Relaxed point defects in As2SbIn3 (Cmc21)

Each is one defect in a periodic cell, named by the atoms that it adds and removes. Nearby atoms may have rearranged, and its site needn't be the most stable one. Unless it was free, the lattice is the bulk crystal's, which may come from another functional.

Sb in place of one In atom (As32In47Sb17, charge +2), relaxed in r2SCAN+rVV10:
96
Lattice="0 -15.2034 0 -13.171 -7.6017 0 0 -7.6017 -14.4537" pbc="T T T"
As -10.948 -27.852 -14.449
As -2.221 -20.25 -14.448
Sb 0.001 -8.881 -14.436
In -8.871 -24.023 -11.82
In -10.858 -20.254 -11.815
In -2.363 -20.194 -11.808
In -8.871 -16.439 -11.835
In -4.294 -16.423 -11.82
In -2.307 -12.652 -11.814
In -10.802 -12.59 -11.809
In -4.295 -8.838 -11.834
In -13.169 -24.208 -11.661
In -6.597 -20.414 -11.649
In -13.168 -16.713 -11.629
In -6.567 -12.813 -11.649
As -10.942 -25.356 -10.86
As -4.37 -21.591 -10.864
As -10.915 -17.791 -10.86
As -2.225 -17.756 -10.859
As -8.797 -13.989 -10.865
Sb -13.168 -13.943 -10.894
As -2.252 -10.189 -10.86
As -8.808 -21.581 -10.839
Sb -13.168 -21.522 -10.843
Sb -6.581 -17.726 -10.84
As -4.358 -13.981 -10.838
Sb -6.586 -10.125 -10.84
In -10.893 -25.335 -8.23
In -8.881 -21.589 -8.198
In -4.314 -21.645 -8.235
In -10.797 -17.801 -8.234
In -2.276 -17.735 -8.228
In -8.858 -14.042 -8.237
In -4.291 -13.987 -8.197
In -2.374 -10.2 -8.234
Sb -0.001 -6.227 -8.051
In -6.57 -17.608 -8.039
In 0 -13.793 -8.04
In -6.6 -10.007 -8.039
Sb -13.169 -24.081 -7.204
As -8.821 -24.054 -7.223
Sb -6.56 -20.297 -7.215
As -10.947 -20.233 -7.23
As -2.23 -20.248 -7.24
As -8.793 -16.456 -7.216
As -4.345 -16.454 -7.222
Sb -6.609 -12.696 -7.216
As -10.938 -12.644 -7.242
As -2.221 -12.631 -7.229
As -4.375 -8.855 -7.215
Sb 0 -8.943 -7.212
In -10.862 -20.235 -4.58
In -8.882 -16.433 -4.565
In -4.287 -16.424 -4.571
In -2.305 -12.633 -4.579
In -8.88 -8.822 -4.571
In -4.285 -8.832 -4.564
In -10.881 -12.635 -4.525
In -2.285 -5.034 -4.522
In -13.169 -24.22 -4.392
In -6.586 -20.412 -4.402
In -6.58 -12.81 -4.403
In -13.169 -16.603 -4.336
As -8.812 -21.573 -3.614
Sb -13.17 -21.521 -3.619
As -10.938 -17.782 -3.621
As -2.229 -17.77 -3.618
Sb -6.583 -17.721 -3.607
As -8.809 -13.975 -3.628
As -4.356 -13.972 -3.614
Sb -13.169 -13.919 -3.578
As -10.939 -10.168 -3.619
As -2.23 -10.18 -3.62
Sb -6.587 -10.119 -3.607
As -4.359 -6.374 -3.626
In -10.865 -17.792 -0.963
In -8.889 -13.992 -0.971
In -4.285 -13.991 -0.962
In -10.869 -10.191 -0.96
In -2.306 -10.19 -0.962
In -8.886 -6.39 -0.962
In -4.282 -6.39 -0.969
In -2.302 -2.588 -0.959
In -6.589 -17.605 -0.796
In 0 -13.795 -0.812
In -6.582 -10.004 -0.797
In 0 -6.194 -0.759
As -8.813 -16.444 -0.01
As -4.358 -16.448 -0.019
Sb -6.586 -12.698 -0.002
As -10.935 -12.643 -0.005
Sb 0.001 -8.899 -0.012
As -8.811 -8.846 -0.019
As -4.356 -8.843 -0.009
Sb -6.583 -5.097 -0.002
As -2.233 -5.04 -0.004

In in place of one As atom (As31In49Sb16, charge +4), relaxed in r2SCAN+rVV10:
96
Lattice="0 -15.2034 0 -13.171 -7.6017 0 0 -7.6017 -14.4537" pbc="T T T"
As -8.765 -24.019 -14.412
As -4.339 -24.039 -14.446
Sb -6.607 -20.292 -14.406
As -10.95 -20.245 -14.445
As -2.356 -20.166 -14.422
As -8.851 -16.466 -14.427
Sb -0.068 -16.517 -14.403
As -4.388 -16.417 -14.437
As -2.255 -12.657 -14.43
Sb -6.556 -12.625 -14.383
Sb -0.008 -8.948 -14.42
In -8.843 -24.008 -11.759
In -10.86 -20.243 -11.799
In -2.352 -20.199 -11.77
In -8.887 -16.476 -11.772
In -4.294 -16.419 -11.789
In -2.29 -12.631 -11.781
In -4.275 -8.829 -11.802
In -6.58 -20.419 -11.595
In -13.168 -16.67 -11.604
In -0.039 -16.601 -11.587
In -6.535 -12.796 -11.573
In -10.831 -12.631 -11.365
Sb -0.054 -6.351 -10.88
As -10.945 -25.303 -10.832
As -8.812 -21.561 -10.821
As -4.362 -21.591 -10.831
Sb -13.16 -21.51 -10.821
As -10.941 -17.798 -10.826
As -2.25 -17.761 -10.821
Sb -6.574 -17.726 -10.814
As -8.736 -14.024 -10.803
As -4.331 -13.976 -10.821
As -2.24 -10.176 -10.834
Sb -6.566 -10.108 -10.808
In -8.889 -21.573 -8.175
In -4.287 -21.585 -8.183
In -10.871 -17.784 -8.176
In -2.323 -17.782 -8.174
In -4.275 -13.979 -8.174
In -2.323 -10.178 -8.188
In -10.872 -25.361 -8.144
In -8.855 -13.981 -8.12
In -6.584 -17.588 -8.005
In -13.165 -13.782 -8.003
In -0.003 -13.783 -8.011
In -6.584 -9.976 -8.001
Sb -0.009 -8.89 -7.258
As -8.81 -24.024 -7.229
Sb -6.583 -20.283 -7.236
As -10.945 -20.236 -7.219
As -2.229 -20.237 -7.242
Sb -0.019 -16.476 -7.228
As -8.815 -16.45 -7.229
As -4.36 -16.429 -7.227
Sb -6.562 -12.667 -7.21
As -10.935 -12.632 -7.248
As -2.224 -12.628 -7.23
As -4.36 -8.828 -7.227
In -10.857 -20.219 -4.589
In -8.858 -16.422 -4.595
In -4.276 -16.421 -4.593
In -10.87 -12.658 -4.597
In -2.333 -12.606 -4.596
In -8.889 -8.861 -4.594
In -4.304 -8.812 -4.593
In -2.3 -5.023 -4.594
In -0.041 -8.995 -4.45
In -13.162 -24.259 -4.424
In -6.562 -20.402 -4.433
In -6.581 -12.815 -4.408
Sb -0.009 -13.93 -3.653
As -8.801 -21.587 -3.645
As -2.232 -17.774 -3.624
As -10.958 -17.75 -3.649
Sb -6.576 -17.721 -3.628
As -8.813 -13.979 -3.624
As -4.359 -13.98 -3.618
As -10.941 -10.201 -3.644
As -2.248 -10.162 -3.644
Sb -6.586 -10.12 -3.606
As -4.354 -6.366 -3.621
Sb -0.007 -6.323 -3.613
In -10.868 -17.442 -1.074
In -8.602 -6.52 -1.052
In -8.903 -13.961 -0.994
In -4.349 -14.012 -0.994
In -10.881 -10.216 -1.016
In -2.363 -10.146 -1.026
In -4.288 -6.398 -0.996
In -2.351 -2.63 -1.002
In -0.414 -13.981 -0.909
In -6.561 -17.572 -0.843
In -6.575 -10.017 -0.811
In -0.005 -6.184 -0.816
In -11.083 -20.308 -0.008

In in place of one Sb atom (As32In49Sb15, charge -2), relaxed in r2SCAN+rVV10:
96
Lattice="0 -15.2034 0 -13.171 -7.6017 0 0 -7.6017 -14.4537" pbc="T T T"
As -8.812 -24.026 -14.449
As -4.348 -24.013 -14.443
Sb -6.583 -20.275 -14.445
Sb 0 -16.492 -14.44
As -8.822 -16.411 -14.441
As -4.358 -16.424 -14.449
Sb -6.588 -12.674 -14.447
Sb 0.001 -8.881 -14.394
In -8.889 -24.037 -11.789
In -2.213 -20.301 -11.789
In -10.863 -20.241 -11.812
In -8.905 -16.405 -11.771
In -4.276 -16.43 -11.79
In -10.951 -12.704 -11.789
In -2.3 -12.636 -11.81
In -4.258 -8.802 -11.774
In -13.168 -24.255 -11.612
In -6.612 -20.425 -11.627
In -6.553 -12.822 -11.628
In -13.165 -16.526 -11.545
As -10.92 -25.399 -10.861
As -4.381 -21.539 -10.855
As -10.943 -17.805 -10.858
As -2.249 -17.793 -10.861
Sb -6.593 -17.722 -10.852
As -8.785 -13.937 -10.855
As -2.221 -10.199 -10.858
Sb -6.57 -10.119 -10.851
As -8.828 -21.585 -10.84
Sb -13.168 -21.538 -10.849
As -4.338 -13.979 -10.839
In 0.001 -6.318 -10.85
In -10.862 -25.397 -8.214
In -8.894 -21.565 -8.189
In -4.271 -21.546 -8.212
In -10.897 -17.76 -8.211
In -2.309 -17.794 -8.215
In -4.276 -13.962 -8.188
In -8.9 -13.945 -8.212
In -2.272 -10.157 -8.212
In 0 -6.126 -8.149
In -6.596 -17.571 -8.04
In 0.001 -13.792 -8.033
In -6.575 -9.97 -8.039
As -8.813 -24.027 -7.242
Sb -6.585 -20.27 -7.228
As -10.947 -20.218 -7.228
As -2.228 -20.225 -7.197
Sb 0.001 -16.493 -7.237
Sb -13.169 -16.423 -7.229
As -8.824 -16.412 -7.248
As -4.356 -16.425 -7.243
Sb -6.584 -12.668 -7.227
As -10.941 -12.625 -7.196
As -2.219 -12.616 -7.229
As -4.343 -8.811 -7.248
In -10.875 -20.23 -4.577
In -8.883 -16.425 -4.601
In -4.281 -16.436 -4.597
In -10.847 -12.615 -4.569
In -2.288 -12.627 -4.578
In -8.882 -8.835 -4.596
In -4.281 -8.822 -4.602
In -2.316 -5.013 -4.57
In -13.168 -24.209 -4.422
In -6.581 -20.415 -4.418
In -13.167 -16.629 -4.439
In -6.582 -12.813 -4.417
As -8.809 -21.581 -3.635
Sb -13.169 -21.521 -3.582
As -10.935 -17.765 -3.625
As -2.228 -17.762 -3.607
Sb -6.584 -17.718 -3.602
As -8.803 -13.978 -3.605
As -4.356 -13.979 -3.635
Sb -13.168 -13.922 -3.623
As -10.938 -10.161 -3.608
As -2.231 -10.162 -3.625
Sb -6.579 -10.116 -3.602
As -4.362 -6.376 -3.606
In -10.864 -17.777 -0.977
In -8.884 -13.969 -0.956
In -4.276 -13.961 -0.983
In -2.309 -10.174 -0.978
In -10.887 -10.146 -0.956
In -8.896 -6.36 -0.983
In -4.287 -6.367 -0.956
In -2.284 -2.543 -0.956
In -6.575 -17.572 -0.783
In -0.001 -13.782 -0.752
In -6.597 -9.971 -0.783
In -0.001 -6.198 -0.811
As -10.919 -20.212 -0.018
As -10.945 -12.622 -0.014
As -2.25 -12.609 -0.018
As -2.224 -5.019 -0.013
